Relaxed point defects in K3DyAs2S8 (C2/c)

Each is one defect in a periodic cell, named by the atoms that it adds and removes. Nearby atoms may have rearranged, and its site needn't be the most stable one. Unless it was free, the lattice is the bulk crystal's, which may come from another functional.

One interstitial Cd atom (As8CdDy4K12S32, charge +2), loosely relaxed in r2SCAN+rVV10:
57
Lattice="-10.3074 0 -0.1041 -5.1537 -9.2592 -0.0521 2.3248 0 15.6388" pbc="T T T"
K -10.186 -0.331 -0.011
S -10.352 -6.481 0.166
As -3.347 -2.408 0.984
S -8.939 -3.158 1.125
S -2.918 -0.344 1.256
K -6.157 -0.029 1.685
K -6.097 -5.041 2.001
Dy -11.137 -4.582 2.02
S -3.322 -3.603 2.775
S -9.128 -0.06 2.838
As -8.886 -2.161 3.071
S -8.934 -5.955 3.244
S -12.304 -6.498 3.582
K -6.967 -9.09 4.012
S -7.026 -2.646 4.053
S -10.461 -3.034 4.311
S -10.151 -9.12 4.51
As -10.392 -7.019 4.48
S -5.974 -6.076 5.164
K -13.276 -8.994 5.716
Dy -8.148 -4.482 5.779
K -2.941 -4.391 5.895
S -10.259 -6.147 6.468
S -6.075 -9.126 6.961
As -5.9 -7.021 7.124
S -5.854 -3.243 7.295
K -4.14 -0.234 7.435
S -9.252 -2.652 7.506
S -3.987 -6.532 8.066
S -7.369 -6.04 8.423
As -7.376 -2.257 8.508
S -7.064 -0.154 8.657
S -2.839 -3.261 9.003
K -10.331 -4.866 9.509
Dy -5.124 -4.686 9.709
K 0.284 -0.022 9.889
S -2.97 -0.118 10.213
S -7.377 -3.23 10.474
As -2.72 -2.202 10.87
S -2.701 -5.946 11.351
K -6.179 -0.4 11.526
S -6.017 -6.553 11.572
S -0.82 -2.531 11.843
Cd -8.375 -7.635 11.876
S -4.205 -2.963 12.238
As -4.128 -6.885 12.684
S -9.61 -5.559 12.713
S -3.764 -8.966 12.857
Dy -1.943 -4.386 13.654
K -6.943 -4.103 13.71
S -9.587 -8.857 13.908
K -1.387 -0.232 13.997
S -4.314 -5.699 14.478
As -9.766 -6.79 14.575
S 0.398 -3.358 15.244
S -1.446 -6.477 15.401
S -2.918 -2.653 15.563

One interstitial Cd atom (As8CdDy4K12S32), loosely relaxed in r2SCAN+rVV10:
57
Lattice="-10.3074 0 -0.1041 -5.1537 -9.2592 -0.0521 2.3248 0 15.6388" pbc="T T T"
S -10.593 -6.556 0.05
K -5.18 -9.201 0.052
As -3.33 -2.314 0.781
S -3.06 -0.201 0.946
S -9.185 -3.375 1.149
S -3.477 -6.469 1.37
K -6.18 -4.893 1.834
K -6.237 -0.022 1.789
Dy -11.382 -4.9 2.024
S -3.233 -3.172 2.773
S -9.269 -0.263 2.855
As -9.026 -2.363 3.052
S -8.919 -6.175 3.329
S -12.247 -6.763 3.823
K -1.943 -0.056 3.892
S -7.088 -2.728 3.951
S -10.465 -3.333 4.391
As -10.313 -7.146 4.699
S -10.062 -9.256 4.817
S -5.811 -6.051 5.017
K -13.197 -9.197 5.698
Dy -8.083 -4.574 5.727
K -2.975 -4.354 5.782
S -10.18 -6.147 6.626
S -5.974 -9.094 6.8
As -5.73 -6.991 6.969
S -5.83 -3.239 7.089
S -9.147 -2.596 7.332
K -9.072 -9.036 7.739
S -3.834 -6.506 7.966
S -7.226 -6.086 8.275
As -7.287 -2.255 8.398
S -6.971 -0.178 8.751
S -3.073 -2.854 8.883
K -10.468 -4.62 9.361
Dy -5.122 -4.659 9.552
K -4.946 -9.253 9.733
S -7.431 -3.386 10.258
S -8.364 -9.201 10.763
As -2.856 -2.117 10.906
S -1.992 -6.513 11.443
S -5.68 -6.582 11.476
S -0.877 -2.421 11.678
K -6.331 -0.948 11.73
S -4.149 -3.414 12.068
Cd -9.748 -7.459 12.152
S -9.339 -5.093 12.193
As -3.825 -7.123 12.508
S -3.94 -9.229 12.769
Dy -1.463 -4.486 13.436
K -7.029 -9.063 13.701
K -6.698 -4.562 13.813
S -10.334 -8.816 14.246
S -3.632 -6.067 14.392
As -10.41 -6.638 15.011
S -9.849 -3.419 15.117
S -2.821 -2.728 15.29

One interstitial Cd atom (As8CdDy4K12S32, charge -2), loosely relaxed in r2SCAN+rVV10:
57
Lattice="-10.3074 0 -0.1041 -5.1537 -9.2592 -0.0521 2.3248 0 15.6388" pbc="T T T"
K -5.219 -9.244 0.048
S -10.658 -6.4 0.11
As -3.415 -2.186 0.792
S -3.187 -0.051 0.861
S -9.252 -3.307 1.175
S -3.544 -6.309 1.453
K -11.456 -9.168 1.696
K -6.268 -4.844 1.824
Dy -11.488 -4.81 2.052
S -3.233 -2.955 2.83
S -9.32 -0.224 2.899
As -9.072 -2.328 3.094
S -8.996 -6.127 3.346
K -7.209 -9.156 3.743
S -12.306 -6.749 3.797
S -7.124 -2.707 3.989
S -10.489 -3.299 4.446
As -10.388 -7.105 4.726
S -10.121 -9.213 4.859
S -5.915 -6.137 4.931
K -13.277 -9.246 5.751
Dy -8.105 -4.594 5.753
K -3.053 -4.383 5.786
S -10.288 -6.067 6.624
S -6.193 -9.229 6.714
As -5.838 -7.131 6.869
S -5.671 -3.127 7.242
S -9.114 -2.69 7.429
S -3.928 -6.723 7.802
K -9.216 -9.003 7.853
S -7.246 -6.08 8.159
As -7.257 -2.292 8.495
S -2.539 -4.077 8.83
S -7.094 -0.196 8.808
Dy -4.982 -4.822 9.53
K -10.021 -4.855 9.593
K 0.029 -0.029 9.784
S -7.266 -3.406 10.344
As -2.793 -2.345 10.344
S -8.491 -8.813 10.756
S -12.182 -6.541 11.409
S -5.577 -6.685 11.49
S -0.898 -2.416 11.521
K -6.045 -0.852 11.726
S -4.051 -3.497 11.873
Cd -9.494 -7.227 12.205
As -3.701 -7.178 12.526
S -9.27 -4.851 12.572
S 1.346 -0.038 12.786
Dy -1.521 -4.341 13.332
K -1.867 -0.01 13.509
K -6.462 -4.589 13.798
S -10.364 -8.665 14.365
S -3.588 -6.119 14.43
As -10.484 -6.508 15.038
S 0.356 -3.263 15.21
S -2.926 -2.672 15.347

One interstitial Cd atom (As8CdDy4K12S32, charge -1, atomic moments summing to 0.7 μB), loosely relaxed in r2SCAN+rVV10:
57
Lattice="-10.3074 0 -0.1041 -5.1537 -9.2592 -0.0521 2.3248 0 15.6388" pbc="T T T"
K -5.189 -9.205 0.037
S -10.617 -6.497 0.072
As -3.377 -2.269 0.791
S -3.109 -0.148 0.913
S -9.205 -3.375 1.167
S -3.485 -6.45 1.395
K -11.43 -9.213 1.7
K -6.183 -4.88 1.836
Dy -11.435 -4.871 2.036
S -3.258 -3.099 2.803
S -9.287 -0.261 2.862
As -9.043 -2.362 3.068
S -8.938 -6.158 3.344
S -12.269 -6.735 3.86
K -1.976 -0.012 3.861
S -7.105 -2.723 3.969
S -10.485 -3.325 4.408
As -10.328 -7.133 4.716
S -10.096 -9.248 4.778
S -5.823 -6.061 4.997
K -13.218 -9.215 5.719
Dy -8.076 -4.583 5.753
K -2.989 -4.334 5.822
S -10.147 -6.189 6.661
S -6.026 -9.121 6.756
As -5.745 -7.02 6.946
S -5.816 -3.211 7.105
S -9.155 -2.627 7.36
K -9.118 -9.228 7.719
S -3.836 -6.579 7.918
S -7.2 -6.072 8.255
As -7.292 -2.283 8.425
S -2.875 -3.134 8.84
S -7.009 -0.202 8.771
K -10.368 -4.625 9.463
Dy -5.03 -4.696 9.56
K 0.134 -0.045 9.779
S -7.373 -3.415 10.278
S -8.412 -8.929 10.665
As -2.907 -2.129 10.863
S -1.974 -6.498 11.408
S -5.636 -6.651 11.459
S -0.902 -2.356 11.731
K -6.193 -0.961 11.722
Cd -9.716 -7.363 12.072
S -4.149 -3.587 12.066
S -9.324 -4.995 12.352
As -3.773 -7.159 12.495
S 1.301 -0.012 12.778
Dy -1.498 -4.424 13.399
K -7.035 -9.059 13.594
K -6.611 -4.613 13.818
S -10.346 -8.734 14.238
S -3.585 -6.148 14.412
As -10.432 -6.583 14.998
S -9.893 -3.373 15.146
S -2.874 -2.703 15.317

One interstitial Cd atom (As8CdDy4K12S32, charge +1, atomic moments summing to 0.6 μB), loosely relaxed in r2SCAN+rVV10:
57
Lattice="-10.3074 0 -0.1041 -5.1537 -9.2592 -0.0521 2.3248 0 15.6388" pbc="T T T"
K -5.129 -9.201 -0.004
S -10.232 -6.47 0.128
S -3.34 -5.951 0.516
As -3.298 -2.154 0.736
S -3.083 -0.043 0.881
S -9.008 -3.154 1.153
Dy -11.321 -4.585 1.799
K -6.176 -4.846 1.905
K -6.061 -0.132 2.033
S -3.209 -3.066 2.718
S -9.203 -0.056 2.877
As -8.976 -2.156 3.08
S -9.078 -5.838 3.291
S -12.408 -6.625 3.394
K -1.977 -0.023 3.834
S -7.082 -2.591 4.114
S -10.501 -3.034 4.355
As -10.598 -6.701 4.53
S -6.236 -6.224 5.006
S -10.104 -8.717 5.149
K -3.513 -4.636 5.54
K -13.344 -9.158 5.839
Dy -8.276 -4.398 5.811
S -10.88 -5.475 6.37
S -0.973 -0.048 6.818
As -6.129 -7.201 6.943
S -5.86 -3.618 7.417
K -3.704 -1.283 7.546
Cd -10.175 -7.634 7.639
S -9.186 -2.623 7.662
S -4.291 -6.677 8
S -7.925 -6.373 7.989
As -7.195 -2.28 8.607
S -11.814 -9.133 8.688
S -2.485 -3.599 9.091
K 0.294 -0.113 9.792
Dy -4.863 -4.747 9.929
K -9.854 -4.759 9.984
S -2.91 -0.296 10.431
S -7.083 -3.229 10.606
As -2.549 -2.34 10.897
S -2.641 -6.092 11.202
S -6.018 -6.611 11.556
K -11.012 -9.209 11.697
S -0.711 -2.586 12.014
S -4.055 -3.176 12.236
As -4.091 -7.04 12.519
S -3.813 -9.135 12.703
S -9.912 -6.049 12.865
K -7.024 -9.095 13.492
Dy -1.8 -4.507 13.701
K -6.907 -4.292 13.659
S -4.025 -6.017 14.434
S -10.024 -9.066 14.703
As -9.806 -6.956 14.835
S -9.746 -3.116 15.056
S -2.865 -2.645 15.433
